Relaxed point defects in Al4MgSiAs6 (P-421m)

Each is one defect in a periodic cell, named by the atoms that it adds and removes. Nearby atoms may have rearranged, and its site needn't be the most stable one. Unless it was free, the lattice is the bulk crystal's, which may come from another functional.

One Si vacancy (Al32As48Mg8Si7, charge -4), relaxed in r2SCAN:
95
Lattice="11.4756 0 0 0 11.4756 0 0 0 16.7828" pbc="T T T"
As 9.914 1.306 1.332
As 1.561 4.429 1.332
As 4.236 1.321 1.424
As 7.239 4.414 1.425
As 4.198 7.067 1.367
As 9.929 7.103 1.425
As 1.546 10.108 1.424
As 7.276 10.144 1.367
Mg 11.474 2.87 2.625
Mg 5.736 8.606 2.72
Si 8.618 0.009 2.782
Mg 5.737 2.868 2.779
Si 2.859 5.726 2.783
Si 8.595 5.747 2.804
Mg 11.474 8.607 2.779
Si 2.879 11.464 2.804
As 7.253 1.348 4.2
As 1.488 1.379 4.154
As 4.222 4.387 4.203
As 9.985 4.359 4.155
As 1.517 7.089 4.2
As 7.235 7.107 4.195
As 4.239 10.105 4.196
As 9.957 10.122 4.203
Al 11.472 0.023 5.574
Al 2.845 2.871 5.573
Al 8.628 2.864 5.573
Al 0.003 5.714 5.574
Al 5.738 5.74 5.59
Al 2.87 8.606 5.588
Al 8.603 8.605 5.59
Al 5.736 11.472 5.589
As 4.32 1.47 6.969
As 10.084 1.478 7.005
As 1.389 4.258 7.005
As 7.154 4.267 6.969
As 4.344 7.214 6.998
As 10.076 7.189 6.969
As 1.399 10.023 6.968
As 7.13 9.999 6.998
Al 2.844 0.024 8.354
Al 5.736 2.869 8.421
Al 2.872 5.743 8.351
Al 8.63 5.713 8.355
Al 11.474 8.607 8.421
Al 8.6 11.471 8.351
Al 11.474 2.868 8.514
Al 5.737 8.606 8.485
As 1.473 1.395 9.831
As 7.168 1.4 9.762
As 4.303 4.338 9.764
As 10 4.342 9.833
As 7.219 7.125 9.809
As 1.468 7.174 9.762
As 10.004 10.04 9.764
As 4.255 10.087 9.81
Al 5.72 0.027 11.229
Al 11.343 0.058 11.241
Al 8.662 2.737 11.241
Al 2.809 3 11.242
Al 0.129 5.681 11.241
Al 5.752 5.711 11.229
Al 2.84 8.622 11.23
Al 8.631 8.592 11.23
As 4.327 1.526 12.598
As 10.189 1.584 12.627
As 1.283 4.155 12.627
As 7.147 4.212 12.598
As 4.364 7.233 12.61
As 10.13 7.196 12.598
As 1.341 10.017 12.598
As 7.109 9.98 12.611
Mg 8.688 0.082 13.952
Si 5.737 2.868 13.965
Mg 2.785 5.654 13.952
Si -0.001 8.605 13.965
Si 5.737 8.605 13.967
Mg 2.741 0.127 14.154
Mg 8.735 5.608 14.155
As 7.096 1.572 15.409
As 1.168 1.7 15.363
As 10.309 4.033 15.363
As 4.379 4.165 15.409
As 1.296 7.247 15.41
As 7.088 7.255 15.371
As 4.389 9.955 15.37
As 10.178 9.963 15.408
Al 0.136 0.06 16.736
Al 2.807 2.731 16.737
Al 8.668 3.005 16.738
Al 11.338 5.674 16.737
Al 5.745 0.019 16.751
Al 5.731 5.717 16.751
Al 2.848 8.599 16.751
Al 8.626 8.611 16.751

One Si vacancy (Al32As48Mg8Si7, charge -3, atomic moments summing to 0.5 μB), loosely relaxed in r2SCAN:
95
Lattice="11.4756 0 0 0 11.4756 0 0 0 16.7828" pbc="T T T"
Al 0.038 0.054 -0.001
Al 2.814 2.829 0
Al 8.66 2.91 0.001
Al 11.433 5.682 0
As 4.21 1.32 1.388
As 9.901 1.296 1.41
As 1.571 4.441 1.41
As 7.262 4.418 1.389
As 4.202 7.072 1.368
As 9.926 7.08 1.388
As 1.547 10.134 1.387
As 7.273 10.141 1.369
Mg 5.736 2.868 2.738
Mg 11.474 2.869 2.676
Mg -0.001 8.607 2.737
Mg 5.737 8.607 2.725
Si 8.6 5.743 2.803
Si 2.884 5.751 2.819
Si 2.873 11.47 2.803
Si 8.593 11.459 2.82
As 1.494 1.373 4.169
As 7.235 1.358 4.197
As 4.24 4.378 4.199
As 9.978 4.365 4.168
As 1.508 7.107 4.197
As 7.238 7.104 4.189
As 4.235 10.108 4.189
As 9.966 10.104 4.2
Al 11.47 0.014 5.58
Al 2.855 2.872 5.579
Al 8.619 2.865 5.578
Al 0.003 5.722 5.579
Al 5.742 5.739 5.592
Al 2.869 8.611 5.59
Al 8.604 8.601 5.592
Al 5.732 11.474 5.59
As 4.324 1.469 6.97
As 10.077 1.472 7.001
As 1.397 4.265 7.001
As 7.151 4.267 6.971
As 4.345 7.216 6.992
As 10.076 7.193 6.971
As 1.398 10.019 6.97
As 7.128 9.997 6.992
Al 2.845 0.022 8.347
Al 8.629 5.714 8.348
Al 5.736 2.868 8.423
Al 2.877 5.748 8.353
Al -0.001 8.606 8.423
Al 8.595 11.465 8.353
Al -0.001 2.868 8.5
Al 5.737 8.606 8.484
As 1.474 1.393 9.819
As 7.165 1.397 9.764
As 4.308 4.34 9.764
As 10 4.342 9.821
As 7.22 7.124 9.805
As 1.47 7.178 9.764
As 10.003 10.035 9.764
As 4.254 10.088 9.805
Al 5.72 0.019 11.227
Al 11.343 0.06 11.226
Al 8.666 2.736 11.226
Al 2.808 3 11.225
Al 0.131 5.677 11.226
Al 5.753 5.718 11.227
Al 2.849 8.622 11.226
Al 8.625 8.59 11.227
As 4.328 1.537 12.592
As 10.181 1.573 12.612
As 1.294 4.162 12.612
As 7.146 4.2 12.592
As 4.369 7.238 12.607
As 10.142 7.197 12.593
As 1.332 10.014 12.592
As 7.105 9.975 12.607
Mg 8.686 0.08 13.929
Mg 2.788 5.657 13.929
Si 5.738 2.867 13.965
Si 0 8.606 13.964
Si 5.737 8.606 13.96
Mg 2.703 0.165 14.1
Mg 8.773 5.57 14.103
As 7.092 1.552 15.398
As 4.384 4.184 15.395
As 7.101 7.242 15.358
As 1.315 7.251 15.396
As 4.374 9.97 15.357
As 10.159 9.96 15.395
As 1.111 1.758 15.453
As 10.368 3.974 15.453
Al 5.745 0.008 16.747
Al 5.729 5.729 16.747
Al 2.859 8.599 16.745
Al 8.614 8.613 16.746

One interstitial As atom (Al32As49Mg8Si8, charge +1), loosely relaxed in r2SCAN:
97
Lattice="11.4756 0 0 0 11.4756 0 0 0 16.7828" pbc="T T T"
Al 0.003 5.691 0.049
Al 0.259 0.204 0.165
As 9.443 0.823 0.872
As 4.259 1.293 1.342
As 4.18 6.958 1.339
As 1.659 4.348 1.387
As 7.356 4.396 1.429
As 9.95 7.058 1.4
As 7.143 9.971 1.388
As 1.651 10.107 1.407
As 0.517 2.226 2.084
Mg 9.523 2.727 2.636
Mg 5.739 2.848 2.715
Mg 0.044 8.597 2.713
Mg 5.617 8.493 2.765
Si 8.49 11.312 2.787
Si 3.004 11.413 2.804
Si 2.919 5.704 2.873
Si 8.608 5.825 2.887
As 1.605 1.348 4.117
As 9.989 10.098 4.149
As 7.313 1.397 4.168
As 4.31 4.371 4.212
As 1.557 7.115 4.186
As 7.213 7.154 4.224
As 4.319 10.114 4.24
As 9.938 4.51 4.318
Al 11.456 0.032 5.532
Al 5.795 0.028 5.617
Al 2.907 2.921 5.582
Al 0.086 5.787 5.628
Al 5.763 5.766 5.63
Al 2.901 8.632 5.598
Al 8.632 8.622 5.594
Al 8.613 2.942 5.687
As 1.4 10.047 6.946
As 4.351 1.482 6.976
As 10.108 1.492 6.98
As 1.435 4.273 6.998
As 7.116 4.29 7.048
As 4.357 7.234 7.004
As 10.111 7.23 6.992
As 7.181 10.026 7
Al 2.887 0.003 8.321
Al 8.645 0.015 8.338
Al 2.899 5.756 8.34
Al 8.643 5.754 8.342
Al 0.019 8.645 8.448
Al 0.032 2.87 8.459
Al 5.73 2.871 8.484
Al 5.77 8.622 8.46
As 1.487 1.385 9.788
As 7.236 1.4 9.787
As 10.037 4.344 9.787
As 4.277 4.357 9.805
As 7.242 7.15 9.794
As 1.493 7.159 9.773
As 4.292 10.087 9.788
As 10.03 10.097 9.804
Al 2.87 2.873 11.172
Al 8.642 2.863 11.186
Al 5.775 5.741 11.189
Al 0.027 5.759 11.179
Al 2.901 8.604 11.19
Al 8.639 8.613 11.204
Al 0.038 11.459 11.218
Al 5.781 11.468 11.192
As 4.37 1.493 12.531
As 10.135 1.493 12.594
As 7.138 4.226 12.571
As 1.395 4.254 12.568
As 4.41 7.235 12.582
As 10.135 7.235 12.591
As 1.386 9.924 12.604
As 7.154 9.982 12.613
Si 0.048 2.867 13.92
Si 5.733 2.851 13.873
Si 5.784 8.587 13.947
Mg 2.917 5.724 14.032
Mg 8.648 5.719 14.023
Si 0.019 8.57 13.998
Mg 2.917 11.432 13.988
Mg 8.717 11.422 14.104
As 7.031 1.516 15.296
As 1.433 1.576 15.302
As 4.503 4.196 15.363
As 10.202 4.167 15.393
As 1.346 7.204 15.422
As 7.131 7.28 15.386
As 4.431 9.884 15.37
As 10.33 9.973 15.496
Al 8.53 2.887 16.603
Al 2.977 2.847 16.709
Al 5.816 5.724 16.748
Al 2.897 8.555 16.749
Al 5.767 11.423 16.737
Al 8.676 8.635 16.758

One interstitial As atom (Al32As49Mg8Si8, charge +3), loosely relaxed in r2SCAN:
97
Lattice="11.4756 0 0 0 11.4756 0 0 0 16.7828" pbc="T T T"
As 9.934 1.291 1.272
As 1.603 4.447 1.327
As 7.323 10.202 1.328
As 4.232 1.352 1.361
As 7.29 4.451 1.38
As 4.144 7.007 1.356
As 9.936 7.083 1.383
As 1.58 10.127 1.357
As 0.89 2.096 1.782
Mg 5.766 2.898 2.715
Mg 0.036 8.595 2.709
Mg 5.743 8.593 2.657
Si 8.603 5.768 2.807
Si 2.965 11.41 2.758
Si 2.884 5.755 2.901
Si 8.576 11.435 2.858
Mg 10.357 1.945 3.897
As 1.582 1.352 4.165
As 7.3 1.443 4.196
As 4.284 4.398 4.191
As 9.969 4.432 4.2
As 1.509 7.131 4.21
As 7.252 7.152 4.158
As 4.306 10.113 4.169
As 10.011 10.114 4.175
Al 5.774 0.035 5.587
Al 2.902 2.989 5.613
Al 0.01 5.775 5.609
Al 5.738 5.829 5.582
Al 2.913 8.628 5.57
Al 8.599 8.627 5.596
Al 8.515 3.087 5.703
Al 0.006 11.407 5.677
As 4.338 1.503 6.95
As 10.089 1.558 6.931
As 1.409 4.322 6.996
As 4.354 7.264 6.996
As 10.088 7.254 6.979
As 1.463 10.018 7
As 7.149 10.041 6.977
As 7.055 4.387 7.068
Al 2.902 0.048 8.342
Al 8.605 0.043 8.305
Al 2.885 5.794 8.337
Al 8.621 5.813 8.353
Al 0.037 2.914 8.457
Al 5.696 2.907 8.476
Al 0.001 8.641 8.46
Al 5.756 8.652 8.462
As 1.492 1.429 9.786
As 7.214 1.441 9.763
As 4.254 4.388 9.806
As 10.018 4.377 9.763
As 1.487 7.186 9.786
As 7.223 7.192 9.803
As 4.287 10.124 9.787
As 10.019 10.143 9.766
Al 0.024 0.029 11.185
Al 5.761 0.033 11.185
Al 2.878 2.905 11.197
Al 8.62 2.911 11.159
Al 0.011 5.773 11.163
Al 5.75 5.781 11.185
Al 2.893 8.652 11.186
Al 8.623 8.67 11.179
As 10.118 7.274 12.55
As 4.398 1.537 12.583
As 10.116 1.534 12.556
As 1.374 4.277 12.568
As 7.131 4.275 12.558
As 4.391 7.285 12.581
As 1.387 10.002 12.591
As 7.122 10.018 12.588
Si 5.786 2.904 13.913
Si 11.471 2.913 13.894
Si 0.021 8.604 13.914
Si 5.758 8.645 13.938
Mg 2.908 0.019 14.025
Mg 8.632 0.038 14.011
Mg 2.884 5.774 13.997
Mg 8.599 5.802 13.999
As 4.473 4.248 15.332
As 10.153 4.236 15.335
As 10.169 9.928 15.342
As 1.322 1.607 15.354
As 7.098 1.583 15.382
As 1.328 7.28 15.384
As 7.068 7.327 15.397
As 4.435 9.943 15.402
Al 5.76 0.043 16.725
Al 2.979 2.891 16.666
Al 8.598 2.994 16.718
Al 11.416 5.767 16.733
Al 2.888 8.587 16.736
Al 8.649 8.616 16.743
Al 0.093 11.401 16.665
Al 5.762 5.763 16.753

One interstitial As atom (Al32As49Mg8Si8, charge -1), loosely relaxed in r2SCAN:
97
Lattice="11.4756 0 0 0 11.4756 0 0 0 16.7828" pbc="T T T"
Al 8.581 2.907 0.001
Al 5.742 5.774 0.027
Al 2.852 8.645 0.002
Al 5.696 0.039 0.06
As 4.054 1.565 1.098
As 1.448 10.202 1.296
As 7.371 10.183 1.331
As 9.936 1.368 1.355
As 7.248 4.399 1.427
As 1.521 4.479 1.354
As 4.172 7.105 1.393
As 9.92 7.071 1.377
Si 2.688 0.271 2.547
Mg 5.685 2.74 2.747
Mg 0.002 2.904 2.701
Mg 5.782 8.628 2.682
Mg 11.474 8.626 2.727
Si 8.647 0.032 2.814
Si 8.628 5.719 2.835
Si 2.87 5.756 2.818
As 4.706 11.029 3.218
As 1.439 1.413 4.191
As 7.328 1.392 4.233
As 4.238 4.368 4.164
As 10.015 4.366 4.189
As 1.465 7.088 4.187
As 7.265 7.104 4.152
As 9.986 10.114 4.184
As 4.723 9.326 4.952
Al 2.876 2.869 5.562
Al 8.68 2.882 5.602
Al 0 5.724 5.596
Al 5.736 5.751 5.569
Al 8.607 8.62 5.587
Al 5.796 11.421 5.612
Al 11.465 11.471 5.58
Al 2.747 8.408 5.787
As 4.351 1.453 6.945
As 10.125 1.477 7.027
As 1.419 4.259 7.001
As 7.147 4.265 6.971
As 10.087 7.213 6.988
As 1.36 10.007 7.02
As 4.346 7.069 7.138
As 7.265 10.047 7.082
Al 2.883 0.004 8.3
Al 8.607 5.741 8.311
Al 8.701 0.007 8.403
Al 5.747 2.848 8.423
Al 2.872 5.649 8.43
Al 5.775 8.615 8.439
Al 0.038 2.871 8.47
Al 11.459 8.604 8.484
As 1.501 1.389 9.808
As 7.223 1.403 9.794
As 10.014 4.354 9.774
As 1.479 7.134 9.812
As 7.233 7.135 9.801
As 4.285 10.099 9.759
As 4.294 4.278 9.851
As 10.047 10.078 9.875
Al 0.041 0.01 11.233
Al 5.738 0.012 11.189
Al 2.88 2.841 11.237
Al 8.604 2.895 11.17
Al 5.755 5.744 11.197
Al 11.463 5.751 11.191
Al 2.894 8.64 11.165
Al 8.608 8.611 11.219
As 4.388 1.497 12.631
As 10.088 1.522 12.562
As 1.347 4.243 12.577
As 7.131 4.255 12.59
As 4.392 7.287 12.559
As 10.12 7.251 12.601
As 1.426 9.996 12.607
As 7.094 9.985 12.594
Si 11.417 2.906 13.924
Si 0.021 8.638 13.933
Mg 8.562 0.053 14.024
Si 5.749 2.905 13.958
Mg 2.833 5.825 13.956
Si 5.736 8.63 13.979
Mg 2.882 0.032 14.106
Mg 8.593 5.779 14.055
As 1.277 1.618 15.335
As 4.438 4.346 15.283
As 10.14 9.964 15.309
As 7.038 1.579 15.415
As 10.127 4.227 15.393
As 1.315 7.316 15.389
As 7.069 7.32 15.424
As 4.418 9.944 15.429
Al 2.793 3.097 16.57
Al 11.416 0.05 16.697
Al 8.665 8.647 16.744
Al 11.449 5.784 16.764

One interstitial As atom (Al32As49Mg8Si8, charge -3), relaxed in r2SCAN:
97
Lattice="11.4756 0 0 0 11.4756 0 0 0 16.7828" pbc="T T T"
Al 2.868 2.864 0.041
Al 8.613 2.858 0.039
Al 0.009 5.729 0.038
Al 0.004 11.474 0.04
As 4.27 1.295 1.335
As 7.202 4.438 1.305
As 9.908 7.142 1.306
As 1.573 10.071 1.333
As 9.953 1.336 1.439
As 1.53 4.39 1.44
As 4.183 7.042 1.352
As 7.302 10.16 1.352
Si 8.465 5.88 2.676
Mg 5.735 8.608 2.667
Si 2.997 11.344 2.717
Mg 5.754 2.866 2.792
Si 2.881 5.73 2.841
Mg 0.004 8.59 2.795
Si 8.612 11.463 2.842
Mg 11.461 2.882 2.936
As 1.672 1.198 4.023
As 9.773 4.569 3.986
As 7.306 1.378 4.226
As 4.19 4.339 4.225
As 1.49 7.034 4.227
As 7.168 7.175 4.168
As 4.305 10.035 4.181
As 10.001 10.152 4.225
Al 5.75 0.007 5.586
Al 11.417 0.238 5.625
Al 8.871 2.8 5.611
Al 2.632 2.924 5.627
Al 0.067 5.47 5.612
Al 5.753 5.705 5.579
Al 2.857 8.593 5.588
Al 8.637 8.589 5.579
As 11.443 2.898 5.661
As 4.303 1.495 6.947
As 7.199 4.213 6.942
As 10.13 7.143 6.942
As 1.367 10.041 6.949
As 4.399 7.239 6.995
As 7.103 9.942 6.997
As 9.824 1.179 7.333
As 1.688 4.518 7.334
Al 0.01 2.855 8.22
Al 8.627 5.716 8.291
Al 2.875 11.467 8.294
Al 5.754 2.854 8.412
Al 0.013 8.587 8.413
Al 3.092 5.914 8.548
Al 5.751 8.589 8.467
Al 8.427 11.252 8.549
As 1.462 1.401 9.725
As 10.035 4.307 9.725
As 7.236 7.107 9.799
As 4.267 10.077 9.795
As 7.129 1.372 9.877
As 4.385 4.335 9.888
As 1.496 7.21 9.875
As 10.008 9.958 9.885
Al 2.869 2.847 11.145
Al 8.632 2.865 11.147
Al 0.001 5.712 11.147
Al 0.019 11.472 11.146
Al 2.875 8.661 11.24
Al 5.681 11.468 11.243
Al 5.826 5.719 11.256
Al 8.623 8.519 11.254
As 4.328 1.496 12.632
As 10.136 1.506 12.555
As 1.362 4.208 12.554
As 7.175 4.213 12.644
As 4.39 7.24 12.585
As 10.129 7.17 12.643
As 7.101 9.95 12.588
As 1.371 10.012 12.631
Mg 8.624 0.012 13.975
Si 0.009 2.859 13.962
Si 5.743 2.856 13.958
Mg 2.857 5.718 13.976
Si 0.009 8.6 13.958
Si 5.74 8.599 13.952
Mg 2.86 0.006 14.11
Mg 8.631 5.712 14.128
As 1.319 1.549 15.436
As 7.104 1.543 15.368
As 4.371 4.173 15.356
As 10.177 4.164 15.441
As 1.324 7.239 15.366
As 7.051 7.293 15.39
As 4.431 9.913 15.394
As 10.167 9.973 15.355
Al 5.786 0 16.736
Al 5.684 5.727 16.715
Al 2.868 8.555 16.733
Al 8.617 8.659 16.716

One interstitial As atom (Al32As49Mg8Si8, charge +2, atomic moments summing to 0.5 μB), loosely relaxed in r2SCAN:
97
Lattice="11.4756 0 0 0 11.4756 0 0 0 16.7828" pbc="T T T"
As 9.794 1.198 1.285
As 4.263 1.332 1.346
As 1.704 4.532 1.317
As 4.196 7.066 1.343
As 7.216 10.081 1.331
As 7.288 4.451 1.37
As 9.939 7.081 1.385
As 1.583 10.148 1.357
As 0.854 2.296 1.93
Mg 5.763 2.896 2.707
Mg 0.032 8.615 2.704
Mg 5.718 8.566 2.742
Si 2.976 11.426 2.749
Si 8.604 5.763 2.803
Si 8.49 11.384 2.786
Si 2.938 5.808 2.877
Mg 10.36 1.975 3.754
As 9.978 10.128 4.146
As 1.629 1.366 4.163
As 7.28 1.418 4.178
As 4.299 4.416 4.186
As 9.96 4.438 4.213
As 1.522 7.146 4.196
As 7.269 7.134 4.187
As 4.292 10.126 4.196
Al 5.77 0.042 5.592
Al 2.922 2.993 5.608
Al 0.025 5.778 5.593
Al 5.751 5.817 5.598
Al 2.898 8.643 5.579
Al 8.616 8.632 5.592
Al 11.468 11.437 5.624
Al 8.515 3.052 5.676
As 10.088 1.555 6.924
As 4.346 1.513 6.965
As 1.416 4.321 6.989
As 4.352 7.267 6.994
As 10.101 7.252 6.978
As 1.433 10.041 6.986
As 7.152 10.039 6.977
As 7.072 4.366 7.067
Al 8.613 0.041 8.299
Al 2.891 0.054 8.332
Al 2.888 5.794 8.333
Al 8.631 5.805 8.346
Al 0.034 2.913 8.446
Al 5.707 2.906 8.485
Al 0.003 8.647 8.456
Al 5.756 8.652 8.46
As 1.485 1.433 9.785
As 7.222 1.433 9.763
As 4.257 4.391 9.805
As 10.025 4.376 9.769
As 1.488 7.187 9.782
As 7.227 7.186 9.796
As 4.281 10.126 9.781
As 10.017 10.137 9.769
Al 0.018 0.03 11.186
Al 5.762 0.032 11.181
Al 2.874 2.91 11.195
Al 8.626 2.903 11.163
Al 0.016 5.779 11.172
Al 5.759 5.774 11.187
Al 2.89 8.649 11.185
Al 8.624 8.66 11.183
As 4.395 1.538 12.567
As 10.123 1.537 12.565
As 1.371 4.277 12.577
As 7.138 4.265 12.56
As 4.387 7.273 12.571
As 10.12 7.274 12.565
As 1.378 9.997 12.583
As 7.126 10.016 12.582
Si 0.009 2.904 13.922
Si 5.779 2.894 13.913
Si 0.015 8.618 13.937
Si 5.756 8.637 13.923
Mg 2.892 0.028 14.002
Mg 8.647 0.022 14.022
Mg 2.893 5.764 14.014
Mg 8.626 5.767 14.013
As 4.469 4.222 15.345
As 1.341 1.593 15.356
As 7.091 1.566 15.366
As 10.165 4.21 15.385
As 1.334 7.284 15.384
As 7.075 7.311 15.361
As 4.422 9.945 15.358
As 10.185 9.945 15.385
Al 0.074 0.001 16.738
Al 5.761 0.005 16.712
Al 2.966 2.867 16.706
Al 8.584 2.936 16.742
Al 5.767 5.766 16.738
Al 2.89 8.613 16.732
Al 8.634 8.604 16.738
Al 11.445 5.767 16.758

One interstitial As atom (Al32As49Mg8Si8, charge -2, atomic moments summing to 0.4 μB), relaxed in r2SCAN:
97
Lattice="11.4756 0 0 0 11.4756 0 0 0 16.7828" pbc="T T T"
Al 0.003 0 0.026
Al 2.868 2.864 0.028
Al 8.618 2.855 0.026
Al 0.011 5.724 0.025
As 4.257 1.301 1.336
As 7.219 4.425 1.312
As 9.917 7.123 1.313
As 1.566 10.085 1.336
As 9.96 1.339 1.434
As 1.528 4.383 1.433
As 4.182 7.038 1.359
As 7.306 10.161 1.359
Si 8.493 5.848 2.683
Mg 5.737 8.606 2.671
Si 2.971 11.371 2.72
Mg 5.752 2.862 2.773
Si 2.874 5.723 2.836
Mg 0.006 8.59 2.774
Si 8.62 11.469 2.836
Mg 11.467 2.876 2.933
As 9.811 4.531 4.03
As 1.64 1.227 4.068
As 7.295 1.377 4.219
As 4.205 4.341 4.216
As 1.492 7.048 4.22
As 7.188 7.156 4.155
As 4.29 10.053 4.165
As 10 10.137 4.216
Al 5.744 0.001 5.57
Al 11.444 0.145 5.641
Al 8.788 2.83 5.63
Al 2.722 2.897 5.642
Al 0.039 5.553 5.63
Al 5.76 5.711 5.564
Al 2.866 8.599 5.571
Al 8.631 8.584 5.567
As 11.443 2.902 5.83
As 4.325 1.477 6.965
As 7.178 4.232 6.962
As 10.111 7.163 6.962
As 4.416 7.254 6.968
As 7.085 9.927 6.969
As 1.388 10.018 6.965
As 9.836 1.184 7.286
As 1.683 4.506 7.288
Al 0.01 2.855 8.303
Al 8.62 5.722 8.304
Al 2.879 11.463 8.305
Al 5.751 2.856 8.428
Al 0.01 8.592 8.428
Al 3.099 5.937 8.495
Al 5.749 8.591 8.47
Al 8.405 11.244 8.494
As 1.471 1.395 9.74
As 10.027 4.316 9.741
As 7.231 7.111 9.801
As 4.269 10.074 9.798
As 7.148 1.369 9.855
As 4.356 4.343 9.861
As 1.498 7.194 9.855
As 9.999 9.987 9.86
Al 2.868 2.856 11.154
Al 8.627 2.86 11.156
Al 0.007 5.714 11.156
Al 5.806 5.722 11.244
Al 8.619 8.537 11.244
Al 2.875 8.649 11.236
Al 0.01 11.473 11.155
Al 5.694 11.467 11.237
As 4.339 1.5 12.618
As 10.131 1.505 12.56
As 1.362 4.211 12.56
As 7.159 4.214 12.627
As 4.388 7.239 12.588
As 10.128 7.184 12.626
As 1.366 10.002 12.619
As 7.103 9.953 12.589
Mg 8.622 0.008 13.987
Si 0.009 2.858 13.96
Si 5.744 2.857 13.957
Mg 2.86 5.72 13.987
Si 0.008 8.598 13.958
Si 5.742 8.599 13.955
Mg 2.863 0.004 14.09
Mg 8.627 5.716 14.103
As 1.322 1.546 15.424
As 7.098 1.541 15.371
As 4.38 4.176 15.361
As 10.173 4.168 15.425
As 1.326 7.244 15.37
As 7.055 7.288 15.392
As 4.428 9.915 15.394
As 10.165 9.963 15.361
Al 5.693 5.726 16.726
Al 2.869 8.562 16.741
Al 8.617 8.649 16.727
Al 5.781 11.474 16.741

One interstitial Mg atom (Al32As48Mg9Si8, charge +1, atomic moments summing to 0.2 μB), relaxed in r2SCAN:
97
Lattice="11.4756 0 0 0 11.4756 0 0 0 16.7828" pbc="T T T"
As 4.21 1.349 1.34
As 1.52 10.133 1.34
As 9.932 1.323 1.371
As 1.546 4.411 1.371
As 7.283 4.417 1.385
As 4.186 7.069 1.369
As 9.925 7.062 1.385
As 7.275 10.157 1.37
Mg 5.744 2.872 2.721
Mg 11.407 2.937 2.68
Mg 5.812 8.532 2.677
Mg 11.473 8.6 2.721
Si 2.874 11.47 2.687
Si 8.606 -0.001 2.794
Si 2.869 5.738 2.793
Si 8.606 5.737 2.819
As 1.472 1.397 4.14
As 4.271 10.073 4.129
As 7.262 1.384 4.172
As 4.257 4.396 4.162
As 9.963 4.38 4.205
As 1.485 7.082 4.172
As 7.251 7.094 4.212
As 9.947 10.085 4.162
Al 8.608 2.883 5.591
Al 2.884 3.005 5.585
Al 5.742 5.727 5.59
Al 11.46 5.736 5.589
Al 2.875 8.496 5.586
Al 8.617 8.602 5.593
Al 5.848 11.47 5.586
Al 11.338 11.458 5.584
Mg 2.875 11.468 5.668
As 4.375 1.521 7.017
As 10.062 1.492 7.01
As 1.376 4.283 7.01
As 7.137 4.267 6.993
As 4.357 7.188 7.009
As 10.078 7.205 6.993
As 1.347 9.969 7.017
As 7.153 9.987 7.01
Al 2.871 5.73 8.34
Al 8.617 5.726 8.327
Al 8.613 11.473 8.339
Al 5.783 2.934 8.514
Al 11.471 2.874 8.472
Al 5.742 8.601 8.466
Al 11.409 8.561 8.514
Al 2.894 11.45 8.481
As 1.462 1.404 9.827
As 7.21 1.391 9.805
As 4.254 4.347 9.815
As 10.002 4.342 9.803
As 1.477 7.133 9.804
As 7.218 7.126 9.793
As 9.996 10.09 9.815
As 4.296 10.049 9.851
Al 5.75 0.001 11.231
Al 2.873 2.876 11.226
Al 8.612 2.872 11.206
Al 5.743 5.739 11.206
Al 11.472 5.732 11.205
Al 2.867 8.594 11.23
Al 8.605 8.601 11.207
Al 11.467 11.469 11.227
As 4.376 1.507 12.602
As 10.104 1.506 12.602
As 1.363 4.24 12.601
As 7.106 4.235 12.592
As 4.377 7.231 12.604
As 10.109 7.237 12.592
As 1.363 9.968 12.602
As 7.114 9.966 12.604
Mg 2.864 0.004 14.036
Mg 8.605 0.003 14.045
Si 5.74 2.877 13.959
Si 11.465 2.879 13.959
Mg 2.865 5.739 14.045
Mg 8.602 5.741 14.041
Si 5.739 8.604 13.959
Si 11.468 8.603 13.959
As 1.316 1.551 15.389
As 7.062 1.553 15.398
As 4.417 4.2 15.39
As 10.146 4.199 15.398
As 1.315 7.281 15.398
As 7.059 7.285 15.404
As 4.411 9.933 15.379
As 10.144 9.927 15.389
Al 2.862 2.882 16.749
Al 2.875 8.602 16.749
Al 5.741 11.468 16.75
Al 11.461 0.006 16.75
Al 8.604 2.877 16.775
Al 5.739 5.735 16.776
Al 11.468 5.74 16.777
Al 8.609 8.605 16.775
